Relaxed structures from a DFT study of these cases:
- a 2-atom Sn cluster on graphene
- a single Sn adatom on graphene
- a 3-atom Sn cluster on graphene
- a 4-atom Sn cluster on graphene
- a 5-atom Sn cluster on graphene
- a 6-atom Sn cluster on graphene

They can include metastable forms and reference structures, such as a clean host or a free molecule. Learned potentials proposed many of the starting structures, and made any amorphous part.

A slab (C50Sn6), relaxed in r2SCAN+rVV10:
56
Lattice="12.2745 0 0 6.1372 10.63 0 0 0 18.5" pbc="T T F"
C -0.001 0 2.012
C 2.455 0 2.011
C 4.91 0 1.986
C 7.365 0 1.965
C 9.819 -0.001 1.984
C 1.227 0.708 2.014
C 3.683 0.708 1.996
C 6.138 0.709 1.966
C 8.592 0.709 1.961
C 11.046 0.708 2
C 1.227 2.126 2.015
C 3.682 2.126 1.996
C 6.138 2.127 1.963
C 8.593 2.126 1.96
C 11.047 2.126 2
C 2.455 2.834 2.011
C 4.91 2.834 1.985
C 7.365 2.836 1.961
C 9.82 2.835 1.984
C 12.274 2.834 2.013
C 2.455 4.251 2.014
C 4.91 4.252 1.999
C 7.364 4.253 1.985
C 9.82 4.253 1.999
C 12.275 4.252 2.016
C 3.682 4.96 2.011
C 6.137 4.961 2
C 8.592 4.961 1.999
C 11.047 4.961 2.013
C 13.502 4.96 2.018
C 3.683 6.377 2.012
C 6.138 6.378 2.012
C 8.592 6.379 2.013
C 11.047 6.378 2.015
C 13.502 6.378 2.013
C 4.91 7.086 2.013
C 7.365 7.088 2.016
C 9.819 7.087 2.016
C 12.274 7.087 2.011
C 14.73 7.086 2.007
C 4.909 8.504 2.009
C 7.365 8.505 2.018
C 9.82 8.505 2.013
C 12.275 8.504 1.998
C 14.729 8.503 1.992
C 6.137 9.213 2.015
C 8.592 9.213 2.015
C 11.047 9.213 2
C 13.502 9.213 1.982
C 15.956 9.212 1.994
Sn 8.16 2.541 5.52
Sn 5.482 1.466 5.596
Sn 14.426 10.292 5.604
Sn 9.55 1.696 7.912
Sn 6.781 3.462 7.892
Sn 6.891 0.578 7.959

A slab (C50Sn6), relaxed in PBEsol:
56
Lattice="12.294 0 0 6.147 10.6469 0 0 0 18.5294" pbc="T T F"
C 0.001 -0.001 1.992
C 2.459 0 2.017
C 4.917 0 2.01
C 7.376 0.001 1.981
C 9.835 -0.001 1.962
C 1.23 0.71 2.01
C 3.688 0.71 2.017
C 6.146 0.71 1.993
C 8.606 0.711 1.962
C 11.065 0.709 1.981
C 1.229 2.129 2.017
C 3.688 2.13 2.017
C 6.147 2.13 1.99
C 8.605 2.129 1.964
C 11.065 2.128 1.995
C 2.458 2.839 2.022
C 4.918 2.839 2.007
C 7.377 2.839 1.98
C 9.835 2.839 1.988
C 12.294 2.839 2.012
C 2.459 4.258 2.021
C 4.918 4.258 2.008
C 7.376 4.259 1.999
C 9.835 4.26 2.006
C 12.294 4.258 2.021
C 3.688 4.968 2.015
C 6.147 4.969 2.006
C 8.606 4.969 2.005
C 11.065 4.968 2.019
C 13.524 4.968 2.024
C 3.688 6.388 2.005
C 6.147 6.388 2.005
C 8.606 6.389 2.014
C 11.065 6.388 2.024
C 13.524 6.388 2.019
C 4.917 7.098 1.999
C 7.376 7.098 2.008
C 9.836 7.098 2.021
C 12.294 7.098 2.021
C 14.753 7.098 2.006
C 4.917 8.518 1.98
C 7.377 8.518 2.007
C 9.835 8.518 2.022
C 12.293 8.517 2.013
C 14.753 8.519 1.988
C 6.147 9.227 1.99
C 8.606 9.227 2.017
C 11.065 9.228 2.017
C 13.522 9.228 1.996
C 15.983 9.228 1.964
Sn 10.014 2.835 5.643
Sn 14.582 8.532 5.647
Sn 7.213 3.413 5.842
Sn 5.089 7.954 5.841
Sn 7.831 0.764 5.875
Sn 16.766 10.603 5.873

A slab (C50Sn6), relaxed in rev-vdW-DF2:
56
Lattice="12.3195 0 0 6.1598 10.669 0 0 0 18.5679" pbc="T T F"
C 0.001 -0.001 1.995
C 2.464 0 2.032
C 4.928 0 2.021
C 7.391 0.001 1.978
C 9.856 -0.001 1.954
C 1.232 0.711 2.021
C 3.696 0.711 2.032
C 6.159 0.712 1.995
C 8.623 0.712 1.954
C 11.088 0.711 1.977
C 1.232 2.134 2.029
C 3.696 2.134 2.031
C 6.16 2.134 1.991
C 8.623 2.134 1.955
C 11.088 2.133 1.992
C 2.464 2.845 2.037
C 4.928 2.845 2.015
C 7.392 2.845 1.974
C 9.855 2.845 1.982
C 12.319 2.845 2.019
C 2.464 4.268 2.034
C 4.928 4.268 2.015
C 7.392 4.268 1.996
C 9.855 4.268 2.005
C 12.32 4.267 2.029
C 3.696 4.979 2.023
C 6.16 4.979 2.007
C 8.624 4.979 2.006
C 11.088 4.979 2.026
C 13.551 4.979 2.034
C 3.696 6.401 2.006
C 6.16 6.402 2.007
C 8.624 6.402 2.023
C 11.088 6.402 2.034
C 13.552 6.402 2.026
C 4.928 7.113 1.997
C 7.392 7.113 2.015
C 9.856 7.113 2.034
C 12.32 7.113 2.029
C 14.784 7.112 2.005
C 4.928 8.536 1.974
C 7.392 8.535 2.015
C 9.856 8.535 2.037
C 12.319 8.535 2.019
C 14.784 8.536 1.982
C 6.16 9.246 1.991
C 8.624 9.246 2.031
C 11.088 9.247 2.029
C 13.551 9.247 1.993
C 16.016 9.247 1.955
Sn 10.033 2.88 5.59
Sn 14.613 8.509 5.592
Sn 7.19 3.442 5.745
Sn 5.136 7.946 5.745
Sn 7.831 0.766 5.77
Sn 16.814 10.623 5.769

A slab (C50Sn6), relaxed in PBEsol:
56
Lattice="12.294 0 0 6.147 10.6469 0 0 0 18.5294" pbc="T T F"
C 0 0 2.013
C 2.458 0 1.994
C 4.918 0 1.977
C 7.377 0 1.993
C 9.835 0 2.013
C 1.229 0.71 2.008
C 3.687 0.71 1.989
C 6.148 0.71 1.989
C 8.606 0.71 2.007
C 11.065 0.71 2.017
C 1.229 2.129 2.012
C 3.688 2.13 2.002
C 6.147 2.13 2.002
C 8.606 2.129 2.012
C 11.065 2.129 2.017
C 2.459 2.839 2.01
C 4.918 2.84 2.006
C 7.377 2.839 2.01
C 9.835 2.839 2.015
C 12.294 2.839 2.015
C 2.459 4.259 2.012
C 4.918 4.259 2.013
C 7.377 4.259 2.013
C 9.835 4.259 2.01
C 12.294 4.259 2.009
C 3.688 4.969 2.013
C 6.147 4.969 2.014
C 8.606 4.968 2.009
C 11.065 4.968 2.004
C 13.523 4.968 2.008
C 3.688 6.388 2.013
C 6.147 6.388 2.014
C 8.606 6.388 2.001
C 11.065 6.388 1.99
C 13.524 6.388 1.999
C 4.918 7.098 2.014
C 7.377 7.098 2.006
C 9.835 7.098 1.987
C 12.294 7.098 1.986
C 14.753 7.098 2.005
C 4.918 8.518 2.014
C 7.376 8.517 2.004
C 9.835 8.518 1.976
C 12.294 8.518 1.975
C 14.753 8.517 2.003
C 6.147 9.227 2.012
C 8.605 9.227 1.991
C 11.065 9.227 1.965
C 13.524 9.227 1.99
C 15.982 9.227 2.012
Sn 11.08 10.459 5.601
Sn 9.415 8.105 5.709
Sn 12.732 8.091 5.7
Sn 9.452 10.53 7.987
Sn 12.752 10.5 7.96
Sn 11.078 8.151 8.074

A slab (C50Sn6), relaxed in rev-vdW-DF2:
56
Lattice="12.3195 0 0 6.1598 10.669 0 0 0 18.5679" pbc="T T F"
C 11.088 9.246 1.948
C 0 0 2.024
C 2.464 0 1.993
C 7.392 0 1.992
C 9.855 0 2.024
C 1.232 0.711 2.016
C 3.696 0.711 1.984
C 6.16 0.711 1.984
C 8.623 0.712 2.015
C 11.088 0.711 2.03
C 1.232 2.134 2.023
C 3.695 2.134 2.007
C 6.16 2.134 2.007
C 8.624 2.134 2.023
C 11.088 2.134 2.03
C 2.464 2.845 2.02
C 4.928 2.844 2.014
C 7.392 2.846 2.02
C 9.856 2.845 2.028
C 12.319 2.845 2.028
C 2.464 4.268 2.022
C 4.928 4.267 2.025
C 7.392 4.268 2.023
C 9.855 4.268 2.02
C 12.32 4.268 2.019
C 3.696 4.979 2.024
C 6.159 4.979 2.025
C 8.623 4.98 2.016
C 11.088 4.979 2.01
C 13.552 4.979 2.015
C 3.696 6.401 2.022
C 6.16 6.401 2.022
C 8.623 6.402 2.001
C 11.088 6.401 1.986
C 13.552 6.402 1.999
C 4.928 7.112 2.025
C 7.391 7.113 2.009
C 9.856 7.112 1.979
C 12.319 7.112 1.978
C 14.784 7.113 2.008
C 4.928 8.535 2.024
C 7.392 8.536 2.005
C 9.856 8.535 1.962
C 12.32 8.535 1.961
C 14.784 8.535 2.004
C 6.16 9.246 2.02
C 8.624 9.247 1.984
C 13.552 9.247 1.983
C 16.016 9.247 2.02
C 11.088 10.668 1.964
Sn 11.102 10.503 5.51
Sn 9.419 8.121 5.629
Sn 12.77 8.107 5.621
Sn 9.447 10.591 7.912
Sn 12.797 10.562 7.887
Sn 11.099 8.194 8.02
